Relaxed structures: Ir(111) on Al2O3(01−12) (corundum structure)

The metal film is strained to fit the substrate, and the learned potential PET-MAD placed it. DFT then relaxed the substrate's upper half and the film's two nearest planes, with the rest of the film rigid.

The substrate's slab alone (48 Al and 72 O atoms), relaxed in r2SCAN+rVV10:
120
Lattice="9.5042 0 0 0 10.241 0 0 0 28.7999" pbc="T T F"
O 0.765 1.453 5.5
O 5.517 1.453 5.5
O 1.61 4.013 5.5
O 6.362 4.013 5.5
O 0.765 6.573 5.5
O 5.517 6.573 5.5
O 1.61 9.133 5.5
O 6.362 9.133 5.5
Al 2.241 0.559 5.905
Al 6.993 0.559 5.905
Al 0.134 3.12 5.905
Al 4.886 3.12 5.905
Al 2.241 5.68 5.905
Al 6.993 5.68 5.905
Al 0.134 8.24 5.905
Al 4.886 8.24 5.905
O 3.305 2.035 6.42
O 8.057 2.035 6.42
O 3.822 4.595 6.42
O 8.574 4.595 6.42
O 3.305 7.155 6.42
O 8.057 7.155 6.42
O 3.822 9.716 6.42
O 8.574 9.716 6.42
Al 4.736 0.916 7.186
Al 9.488 0.916 7.186
Al 2.391 3.477 7.186
Al 7.143 3.477 7.186
Al 4.736 6.037 7.186
Al 9.488 6.037 7.186
Al 2.391 8.597 7.186
Al 7.143 8.597 7.186
O 1.642 0.176 7.635
O 6.394 0.176 7.635
O 0.733 2.736 7.635
O 5.485 2.736 7.635
O 1.642 5.297 7.635
O 6.394 5.297 7.635
O 0.733 7.857 7.635
O 5.485 7.857 7.635
O 4.014 1.002 8.912
O 8.767 1.002 8.912
O 3.113 3.562 8.912
O 7.865 3.562 8.912
O 4.014 6.122 8.912
O 8.767 6.122 8.912
O 3.113 8.683 8.912
O 7.865 8.683 8.912
Al 2.374 0.23 9.304
Al 7.126 0.23 9.304
Al 0.002 2.791 9.304
Al 4.754 2.791 9.304
Al 2.374 5.351 9.304
Al 7.126 5.351 9.304
Al 0.002 7.911 9.304
Al 4.754 7.911 9.304
O 1.456 1.672 9.998
O 6.208 1.672 9.998
O 0.92 4.233 9.999
O 5.672 4.233 9.999
O 1.456 6.793 9.998
O 6.208 6.793 9.998
O 0.92 9.353 9.999
O 5.672 9.353 9.999
Al 0.002 0.554 10.691
Al 4.754 0.554 10.691
Al 2.374 3.115 10.691
Al 7.126 3.115 10.691
Al 0.002 5.675 10.691
Al 4.754 5.675 10.691
Al 2.374 8.235 10.691
Al 7.126 8.235 10.691
O 4.014 2.343 11.082
O 8.766 2.343 11.082
O 3.113 4.903 11.082
O 7.865 4.903 11.082
O 4.014 7.463 11.082
O 8.766 7.463 11.082
O 3.113 10.024 11.082
O 7.865 10.024 11.082
O 0.733 0.609 12.359
O 5.485 0.609 12.359
O 1.643 3.169 12.359
O 6.395 3.169 12.359
O 0.733 5.729 12.359
O 5.485 5.729 12.359
O 1.643 8.289 12.359
O 6.395 8.289 12.359
Al 4.736 2.429 12.808
Al 9.488 2.429 12.808
Al 2.391 4.989 12.808
Al 7.143 4.989 12.808
Al 4.736 7.549 12.808
Al 9.488 7.549 12.808
Al 2.391 10.109 12.808
Al 7.143 10.109 12.808
O 3.305 1.31 13.573
O 8.057 1.31 13.573
O 3.822 3.87 13.573
O 8.574 3.87 13.573
O 3.305 6.431 13.573
O 8.057 6.431 13.573
O 3.822 8.991 13.573
O 8.574 8.991 13.573
Al 0.134 0.226 14.088
Al 4.886 0.226 14.088
Al 2.241 2.786 14.088
Al 6.993 2.786 14.088
Al 0.134 5.346 14.088
Al 4.886 5.346 14.088
Al 2.241 7.906 14.088
Al 6.993 7.906 14.088
O 0.765 1.893 14.493
O 5.517 1.893 14.493
O 1.61 4.453 14.493
O 6.362 4.453 14.493
O 0.765 7.013 14.493
O 5.517 7.013 14.493
O 1.61 9.574 14.493
O 6.362 9.574 14.493

The strained film alone (60 Ir atoms), relaxed in r2SCAN+rVV10:
60
Lattice="9.5042 0 0 0 10.241 0 0 0 28.7999" pbc="T T F"
Ir 4.138 0.132 16.896
Ir 6.672 0.815 16.896
Ir 9.207 1.497 16.896
Ir 2.237 2.18 16.896
Ir 4.771 2.863 16.896
Ir 7.306 3.546 16.896
Ir 0.336 4.228 16.896
Ir 2.871 4.911 16.896
Ir 5.405 5.594 16.896
Ir 7.939 6.277 16.896
Ir 0.97 6.959 16.896
Ir 3.504 7.642 16.896
Ir 6.038 8.325 16.896
Ir 8.573 9.008 16.896
Ir 1.603 9.69 16.896
Ir 8.162 0.322 19.055
Ir 1.192 1.005 19.055
Ir 3.726 1.688 19.055
Ir 6.261 2.37 19.055
Ir 8.795 3.053 19.055
Ir 1.825 3.736 19.055
Ir 4.36 4.419 19.055
Ir 6.894 5.101 19.055
Ir 9.429 5.784 19.055
Ir 2.459 6.467 19.055
Ir 4.994 7.15 19.055
Ir 7.528 7.832 19.055
Ir 0.558 8.515 19.055
Ir 3.093 9.198 19.055
Ir 5.627 9.88 19.055
Ir 2.681 0.516 21.22
Ir 5.215 1.198 21.22
Ir 7.75 1.881 21.22
Ir 0.78 2.564 21.22
Ir 3.314 3.247 21.22
Ir 5.849 3.929 21.22
Ir 8.383 4.612 21.22
Ir 1.413 5.295 21.22
Ir 3.948 5.977 21.22
Ir 6.482 6.66 21.22
Ir 9.017 7.343 21.22
Ir 2.047 8.026 21.22
Ir 4.581 8.708 21.22
Ir 7.116 9.391 21.22
Ir 0.146 10.074 21.22
Ir 4.159 0.06 23.434
Ir 6.694 0.743 23.434
Ir 9.228 1.426 23.434
Ir 2.258 2.109 23.434
Ir 4.793 2.791 23.434
Ir 7.327 3.474 23.434
Ir 0.357 4.157 23.434
Ir 2.892 4.84 23.434
Ir 5.426 5.522 23.434
Ir 7.961 6.205 23.434
Ir 0.991 6.888 23.434
Ir 3.525 7.571 23.434
Ir 6.06 8.253 23.434
Ir 8.594 8.936 23.434
Ir 1.625 9.619 23.434
